Relaxed structures: Cm ScAl3N4(010) [wurtzite (11-20)] on Pna21 ZnGeN2(010)

1 cell of ScAl3N4(010) on 2 of ZnGeN2(010), with [001] along [100]; the film is strained by +2.5% and −2.7% in the plane and +0.3% along its normal. The learned potential PET-MAD placed the film on the substrate, for up to three pairs of terminations. DFT then relaxed up to 6 Å on each side of the interface, with the rest of the substrate held and the rest of the film rigid, and the same atoms of each slab alone.

The strained slab of Cm ScAl3N4(010) [wurtzite (11-20)] alone (36 Al, 48 N and 12 Sc atoms), relaxed in r2SCAN+rVV10:
96
Lattice="0 5.4392 0 -10.3639 0 0 0 0 32" pbc="T T F"
N -4.376 3.232 7.037
Sc -10.287 5.061 6.951
N -9.682 3.161 7.237
N -7.052 4.895 7.349
Al -5.248 4.761 7.389
N -1.844 4.968 7.364
Al -7.919 3.317 7.547
Al -2.634 3.369 7.476
N -9.617 0.53 8.648
Sc -5.135 2.215 8.635
Al -10.346 2.258 8.729
N -4.492 0.288 8.781
Al -7.746 0.44 8.804
Al -2.573 0.426 8.805
N -1.953 2.24 8.819
N -7.218 2.237 8.861
N -4.461 3.189 10.312
Sc -10.355 4.98 10.282
N -9.742 3.02 10.387
Al -2.574 3.153 10.427
N -7.155 4.936 10.416
Al -5.17 4.918 10.388
N -2.076 4.979 10.429
Al -7.829 3.114 10.451
N -4.571 0.29 11.986
Al -7.77 0.406 12.002
Al -2.655 0.394 12.001
N -9.655 0.474 11.95
N -7.266 2.235 12.017
Sc -5.178 2.245 11.958
N -1.982 2.214 11.997
Al -0.005 2.203 11.977
N -9.771 3.014 13.59
Al -7.852 3.105 13.589
Al -2.579 3.128 13.589
N -4.45 3.204 13.59
N -7.158 4.924 13.589
Al -5.18 4.914 13.59
N -2.106 4.965 13.589
Sc -0.014 4.965 13.59
N -4.589 0.294 15.196
Al -7.761 0.409 15.195
Al -2.671 0.385 15.195
N -9.632 0.485 15.196
Al -10.362 2.194 15.196
N -7.287 2.246 15.195
Sc -5.196 2.245 15.196
N -1.976 2.204 15.195
N -9.771 3.014 16.802
Al -7.852 3.105 16.801
Al -2.579 3.128 16.801
N -4.45 3.204 16.802
N -7.158 4.924 16.801
Al -5.18 4.914 16.802
N -2.106 4.965 16.801
Sc -0.014 4.965 16.802
N -4.589 0.294 18.408
Al -7.761 0.409 18.407
Al -2.671 0.385 18.407
N -9.632 0.485 18.407
Al -10.362 2.194 18.407
N -7.287 2.246 18.407
Sc -5.196 2.245 18.407
N -1.976 2.204 18.406
N -9.771 3.014 20.013
Al -7.852 3.105 20.012
Al -2.579 3.128 20.013
N -4.45 3.204 20.013
N -7.158 4.924 20.012
Al -5.18 4.914 20.013
N -2.106 4.965 20.012
Sc -0.014 4.965 20.013
N -4.575 0.303 21.615
Al -7.762 0.425 21.572
Al -2.66 0.401 21.563
Al -10.352 2.191 21.606
N -1.975 2.218 21.595
N -7.265 2.253 21.577
N -9.648 0.463 21.669
Sc -5.178 2.268 21.673
N -2.055 4.954 23.148
N -9.684 2.996 23.216
Al -7.763 3.136 23.206
Al -2.578 3.157 23.2
N -7.149 4.954 23.189
N -4.453 3.236 23.337
Sc -10.328 4.929 23.347
Al -5.17 4.975 23.267
Al -7.835 0.644 24.532
Al -2.744 0.589 24.466
Al -0.083 2.028 24.593
N -7.052 2.247 24.66
N -1.889 2.176 24.657
N -4.507 0.42 24.776
N -9.581 0.499 24.942
Sc -5.115 2.321 25.036

The interface (36 Al, 24 Ge, 96 N, 12 Sc and 24 Zn atoms), relaxed in r2SCAN+rVV10:
192
Lattice="0 5.4392 0 -10.3639 0 0 0 0 50.4" pbc="T T F"
N -7.2 2.27 6.593
N -2.019 2.27 6.593
N -9.614 0.405 6.875
N -4.432 0.405 6.875
Zn -5.332 2.155 6.899
Zn -0.15 2.155 6.899
Ge -7.866 0.713 7.039
Ge -2.684 0.713 7.039
N -7.032 5.062 8.246
N -1.85 5.062 8.246
Zn -7.785 3.211 8.289
Zn -2.603 3.211 8.289
Ge -10.352 5.018 8.344
Ge -5.17 5.018 8.344
N -9.811 3.254 8.449
N -4.629 3.254 8.449
N -9.811 0.531 9.869
N -4.629 0.531 9.869
Zn -7.775 0.462 10.008
Zn -2.593 0.462 10.008
Ge -5.19 2.307 9.968
Ge -0.008 2.307 9.968
N -7.051 2.367 10.046
N -1.869 2.367 10.046
N -9.633 3.08 11.472
N -4.451 3.08 11.472
Ge -7.773 3.138 11.567
Ge -2.591 3.138 11.567
Zn -10.36 4.986 11.56
Zn -5.178 4.986 11.56
N -7.212 4.909 11.664
N -2.03 4.909 11.664
N -7.212 2.189 13.072
N -2.03 2.189 13.072
Ge -7.773 0.418 13.169
Ge -2.591 0.418 13.169
Zn -10.36 2.267 13.176
Zn -5.178 2.267 13.176
N -9.633 0.36 13.264
N -4.451 0.36 13.264
N -7.042 5.079 14.682
N -1.86 5.079 14.682
Zn -7.769 3.172 14.77
Zn -2.587 3.172 14.77
Ge -5.182 5.021 14.777
Ge 0 5.021 14.777
N -9.803 3.25 14.874
N -4.621 3.25 14.874
N -9.803 0.53 16.282
N -4.621 0.53 16.282
Zn -7.769 0.453 16.386
Zn -2.587 0.453 16.386
Ge -5.182 2.301 16.379
Ge 0 2.301 16.379
N -7.042 2.36 16.474
N -1.86 2.36 16.474
N -9.633 3.08 17.892
N -4.451 3.08 17.892
Ge -7.773 3.138 17.987
Ge -2.591 3.138 17.987
Zn -10.36 4.986 17.98
Zn -5.178 4.986 17.98
N -7.212 4.909 18.084
N -2.03 4.909 18.084
N -7.212 2.189 19.492
N -2.03 2.189 19.492
Ge -7.774 0.42 19.585
Ge -2.593 0.42 19.574
Zn -10.359 2.268 19.603
Zn -5.177 2.269 19.604
N -9.632 0.361 19.681
N -4.452 0.362 19.685
N -7.045 5.075 21.088
N -1.854 5.063 21.056
Zn -7.776 3.18 21.174
Zn -2.579 3.172 21.191
Ge -5.191 5.026 21.198
Ge -0.002 5.03 21.199
N -9.807 3.259 21.32
N -4.612 3.259 21.317
Zn -2.616 0.44 22.719
N -9.787 0.543 22.687
N -4.645 0.532 22.706
Zn -7.762 0.447 22.803
Ge -5.191 2.304 22.806
Ge -0.009 2.295 22.81
N -1.869 2.304 22.879
N -7.05 2.359 22.852
N -1.975 4.88 24.271
N -9.648 3.042 24.387
N -4.455 3.044 24.383
Ge -7.749 3.165 24.355
Ge -2.55 3.185 24.355
Zn -10.335 5.03 24.419
Zn -5.229 5.024 24.444
N -7.259 4.912 24.489
N -7.064 2.21 25.801
Sc -2.579 0.459 25.899
Al -7.806 0.46 25.978
Al -10.353 2.296 26.029
Al -5.156 2.26 26.003
N -1.904 2.439 25.961
N -9.709 0.54 26.106
N -4.616 0.505 26.119
Sc -7.75 3.197 27.516
N -1.864 4.954 27.542
N -9.828 3.21 27.602
N -4.573 3.227 27.574
Al -2.589 3.247 27.574
Al -10.345 5.036 27.61
N -7.152 5.149 27.597
Al -5.239 5.055 27.62
N -7.054 2.244 29.139
N -9.753 0.518 29.211
Al -7.784 0.519 29.185
N -4.683 0.477 29.221
Sc -2.599 0.478 29.159
Al -5.168 2.306 29.188
Al -0.06 2.337 29.194
N -1.978 2.433 29.168
N -9.869 3.203 30.795
Sc -7.781 3.197 30.772
N -4.574 3.233 30.784
Al -2.599 3.241 30.781
Al -10.355 5.039 30.799
N -1.875 4.959 30.777
Al -5.26 5.054 30.799
N -7.173 5.151 30.789
N -9.753 0.52 32.39
Al -7.774 0.53 32.391
N -4.7 0.479 32.39
Sc -2.608 0.479 32.391
N -7.044 2.24 32.391
Al -5.173 2.316 32.391
Al -0.083 2.339 32.39
N -2.001 2.43 32.391
N -9.882 3.198 33.996
Sc -7.79 3.199 33.997
N -4.571 3.24 33.996
Al -2.592 3.25 33.997
Al -10.355 5.035 33.996
N -1.862 4.959 33.997
N -7.183 5.15 33.997
Al -5.265 5.059 33.996
N -9.753 0.52 35.602
Al -7.774 0.53 35.603
N -4.7 0.479 35.602
Sc -2.608 0.479 35.603
N -7.044 2.24 35.603
Al -5.173 2.316 35.602
Al -0.083 2.339 35.602
N -2.001 2.43 35.603
N -9.882 3.198 37.208
Sc -7.79 3.199 37.208
N -4.571 3.24 37.208
Al -2.592 3.25 37.209
Al -10.355 5.035 37.208
N -1.862 4.959 37.208
N -7.183 5.15 37.209
Al -5.265 5.059 37.208
N -9.753 0.52 38.813
Al -7.774 0.53 38.815
N -4.7 0.479 38.813
Sc -2.608 0.479 38.814
N -7.044 2.24 38.814
Al -5.173 2.316 38.814
Al -0.083 2.339 38.814
N -2.001 2.43 38.815
N -9.859 3.191 40.378
N -4.57 3.226 40.396
Al -2.583 3.253 40.407
Al -10.357 5.019 40.373
Al -5.254 5.043 40.365
N -7.17 5.141 40.416
Sc -7.773 3.176 40.474
N -1.878 4.981 40.471
N -4.649 0.49 41.949
N -9.744 0.49 41.99
Al -10.358 2.308 42.007
Al -5.173 2.287 42.001
N -1.914 2.448 42.017
Al -7.764 0.469 42.068
Sc -2.559 0.515 42.148
N -7.048 2.208 42.138
Al -0.066 4.8 43.333
Al -5.338 4.856 43.267
Al -2.677 3.416 43.395
N -9.646 3.197 43.461
N -4.483 3.268 43.458
N -7.102 5.024 43.577
N -1.812 4.945 43.743
Sc -7.71 3.123 43.837
